Relaxed structures: P63/mmc Hf(10-10) on P63/mmc NiAs(10-11)

4 cells of Hf(10-10) on 3 of NiAs(10-11), with [1-210] along [2-1-1-3]; the film is strained by +2.7% and −3.3% in the plane and +0.7% along its normal. The learned potential PET-MAD placed the film on the substrate, for up to three pairs of terminations. DFT then relaxed up to 6 Å on each side of the interface, with the rest of the substrate held and the rest of the film rigid, and the same atoms of each slab alone.

The interface (As30Hf40Ni30), relaxed in r2SCAN+rVV10:
100
Lattice="1.7967 5.8887 0 -8.9837 5.8887 0 0 0 38.4" pbc="T T F"
As -0.002 0.065 6.693
As -5.392 5.954 6.693
As -1.799 5.954 6.693
Ni -1.799 1.597 7.146
As -3.595 3.06 7.085
As -0.001 3.06 7.085
Ni -7.189 7.486 7.146
Ni -3.595 7.486 7.146
As -5.391 8.949 7.085
Ni -7.19 5.225 8.196
Ni -3.597 5.225 8.196
Ni -0.003 5.225 8.196
As -1.796 1.436 9.404
As -7.186 7.325 9.404
As -3.592 7.325 9.404
Ni -3.593 3.064 9.535
Ni 0.001 3.064 9.535
Ni -5.389 8.953 9.535
As -5.391 4.718 9.698
As -1.797 4.718 9.698
As -7.187 10.607 9.698
Ni -0.002 0.958 10.912
Ni -5.392 6.847 10.912
Ni -1.799 6.847 10.912
As -3.594 3.112 11.956
As 0 3.112 11.956
As -5.39 9.001 11.956
Ni -5.39 4.721 12.176
Ni -1.797 4.721 12.176
Ni -7.187 10.61 12.176
As -7.187 6.331 12.397
As -3.594 6.331 12.397
As 0 6.331 12.397
Ni -3.589 8.465 13.441
Ni -1.858 2.612 13.517
Ni -7.153 8.495 13.464
As -5.409 4.795 14.529
As -7.177 10.633 14.61
As -1.864 4.707 14.701
Ni 0.02 6.314 14.712
Ni -7.201 6.386 14.824
Ni -3.616 6.378 14.893
As -0.006 2.179 14.982
As -5.377 8 14.975
As -1.807 7.973 15.123
Ni -5.244 10.053 16.144
Ni -3.884 4.177 16.169
Ni -0.03 4.269 16.213
As 0.018 6.62 17.02
As -7.121 6.437 17.171
As -3.714 6.23 17.284
Ni 0.112 2.012 17.41
As -7.05 9.621 17.507
Ni -3.34 2.304 17.67
As -3.752 9.262 17.91
As -1.36 3.514 18.369
Ni -1.723 5.827 18.398
Ni -5.565 5.586 18.633
Ni 0.435 5.116 18.657
Ni -5.648 7.945 18.651
Hf -3.646 4.236 19.629
Hf -8.271 5.861 19.59
Hf -3.123 7.302 19.758
Hf -7.779 8.783 19.924
Hf -1.798 1.689 20.297
Hf -4.763 9.562 20.775
Hf -0.942 4.792 20.911
Hf -5.765 6.597 20.993
Hf -4.043 2.851 22.419
Hf -8.311 7.309 22.489
Hf -7.222 10.25 22.528
Hf -3.277 5.784 22.579
Hf -0.359 6.487 23.503
Hf -5.254 8.042 23.539
Hf -1.209 3.576 23.566
Hf -6.159 5.087 23.577
Hf -3.699 4.328 25.314
Hf -8.64 5.8 25.314
Hf -2.801 7.272 25.314
Hf -7.742 8.744 25.314
Hf -1.676 2.121 26.304
Hf -0.778 5.066 26.304
Hf -5.719 6.538 26.304
Hf -4.821 9.482 26.304
Hf -4.152 2.856 28.084
Hf -3.254 5.8 28.084
Hf -8.195 7.272 28.084
Hf -7.296 10.217 28.084
Hf -1.223 3.593 29.091
Hf -6.164 5.065 29.091
Hf -0.325 6.537 29.091
Hf -5.266 8.009 29.091
Hf -3.698 4.319 30.836
Hf -8.639 5.791 30.836
Hf -2.8 7.263 30.836
Hf -7.741 8.736 30.836
Hf -1.678 2.114 31.752
Hf -0.78 5.059 31.752
Hf -5.721 6.531 31.752
Hf -4.822 9.475 31.752

The strained slab of P63/mmc Hf(10-10) alone (Hf40), relaxed in r2SCAN+rVV10:
40
Lattice="1.7967 5.8887 0 -8.9837 5.8887 0 0 0 25.6" pbc="T T F"
Hf -3.731 4.34 6.893
Hf -8.672 5.815 6.894
Hf -2.832 7.285 6.893
Hf -7.773 8.755 6.893
Hf -1.705 2.131 7.797
Hf -0.806 5.075 7.796
Hf -5.747 6.547 7.797
Hf -4.85 9.491 7.796
Hf -4.175 2.867 9.518
Hf -3.277 5.811 9.518
Hf -8.217 7.283 9.52
Hf -7.319 10.227 9.518
Hf -1.256 3.604 10.525
Hf -6.196 5.076 10.525
Hf -0.357 6.548 10.525
Hf -5.298 8.02 10.526
Hf -3.727 4.339 12.312
Hf -8.668 5.811 12.312
Hf -2.828 7.283 12.312
Hf -7.769 8.755 12.312
Hf -1.704 2.132 13.301
Hf -0.805 5.077 13.301
Hf -5.746 6.549 13.301
Hf -4.848 9.493 13.301
Hf -4.18 2.867 15.082
Hf -3.281 5.811 15.082
Hf -8.222 7.283 15.082
Hf -7.324 10.228 15.082
Hf -1.251 3.604 16.088
Hf -6.192 5.076 16.088
Hf -0.353 6.548 16.088
Hf -5.294 8.02 16.088
Hf -3.726 4.33 17.833
Hf -8.667 5.802 17.833
Hf -2.828 7.274 17.833
Hf -7.769 8.746 17.833
Hf -1.706 2.125 18.749
Hf -0.808 5.069 18.749
Hf -5.749 6.542 18.749
Hf -4.85 9.486 18.749

The interface (As30Hf40Ni30), relaxed in r2SCAN+rVV10:
100
Lattice="1.7967 5.8887 0 -8.9837 5.8887 0 0 0 38.4" pbc="T T F"
Ni -5.389 3.831 6.678
Ni -1.796 3.831 6.678
Ni -7.186 9.72 6.678
As 0.002 0.102 7.104
As -5.388 5.99 7.104
As -1.795 5.99 7.104
Ni -1.795 1.499 7.623
Ni -7.185 7.388 7.623
Ni -3.592 7.388 7.623
As -3.594 3.025 7.714
As -0.001 3.025 7.714
As -5.391 8.914 7.714
Ni -7.191 5.223 8.781
Ni -3.598 5.223 8.781
Ni -0.004 5.223 8.781
As -1.795 1.429 9.957
As -7.185 7.318 9.957
As -3.592 7.318 9.957
Ni -3.591 3.084 10.115
Ni 0.003 3.084 10.115
Ni -5.388 8.973 10.115
As -5.39 4.699 10.312
As -1.797 4.699 10.312
As -7.187 10.588 10.312
Ni 0 0.955 11.431
Ni -5.39 6.843 11.431
Ni -1.797 6.843 11.431
As -3.594 3.112 12.532
As 0 3.112 12.532
As -5.39 9.001 12.532
Ni -5.39 4.721 12.752
Ni -1.797 4.721 12.752
Ni -7.187 10.61 12.752
As -7.187 6.331 12.972
As -3.594 6.331 12.972
As 0 6.331 12.972
Ni -7.176 8.477 14.033
Ni -1.796 2.588 14.059
Ni -3.612 8.489 14.086
As -1.734 4.806 15.083
As -5.411 4.773 15.185
As -7.151 10.617 15.228
Ni 0.063 6.338 15.353
Ni -7.192 6.358 15.443
Ni -3.636 6.393 15.443
As 0.025 2.141 15.557
As -1.791 7.879 15.576
As -5.426 7.978 15.598
Ni -3.418 4.137 16.462
Ni -0.048 4.272 16.789
Ni -5.423 10.04 16.838
As -0.166 6.39 17.747
Ni 0.066 2.073 17.902
As -5.108 3.979 17.946
As -3.747 6.529 17.924
Ni -5.927 7.597 17.861
As -1.928 3.558 18.173
Ni -1.916 7.95 18.163
As -7.104 9.508 18.416
As -7.647 6.15 18.496
Hf -0.223 4.366 19.852
Hf -4.463 8.662 19.855
Hf -5.303 5.753 19.954
Hf -1.243 1.364 20.06
Hf -2.408 6.5 20.611
Hf -3.257 3.553 20.683
Hf -7.326 7.924 20.703
Hf -6.417 10.857 20.918
Hf -0.756 2.872 22.581
Hf -5.737 4.272 22.59
Hf 0.07 5.774 22.594
Hf -4.867 7.257 22.563
Hf -2.853 5.048 23.482
Hf -1.911 7.983 23.481
Hf -7.774 6.503 23.551
Hf -6.869 9.449 23.583
Hf -1.254 1.357 25.333
Hf -0.355 4.301 25.333
Hf -5.296 5.773 25.333
Hf -4.398 8.718 25.333
Hf -3.274 3.567 26.323
Hf -2.375 6.511 26.323
Hf -7.316 7.983 26.323
Hf -6.418 10.928 26.323
Hf -0.808 2.829 28.103
Hf -5.749 4.301 28.103
Hf 0.09 5.774 28.103
Hf -4.851 7.246 28.103
Hf -2.821 5.039 29.11
Hf -7.762 6.511 29.11
Hf -1.922 7.983 29.11
Hf -6.863 9.455 29.11
Hf -1.253 1.348 30.855
Hf -0.355 4.292 30.855
Hf -5.296 5.765 30.855
Hf -4.397 8.709 30.855
Hf -3.276 3.56 31.771
Hf -2.377 6.504 31.771
Hf -7.318 7.976 31.771
Hf -6.42 10.921 31.771
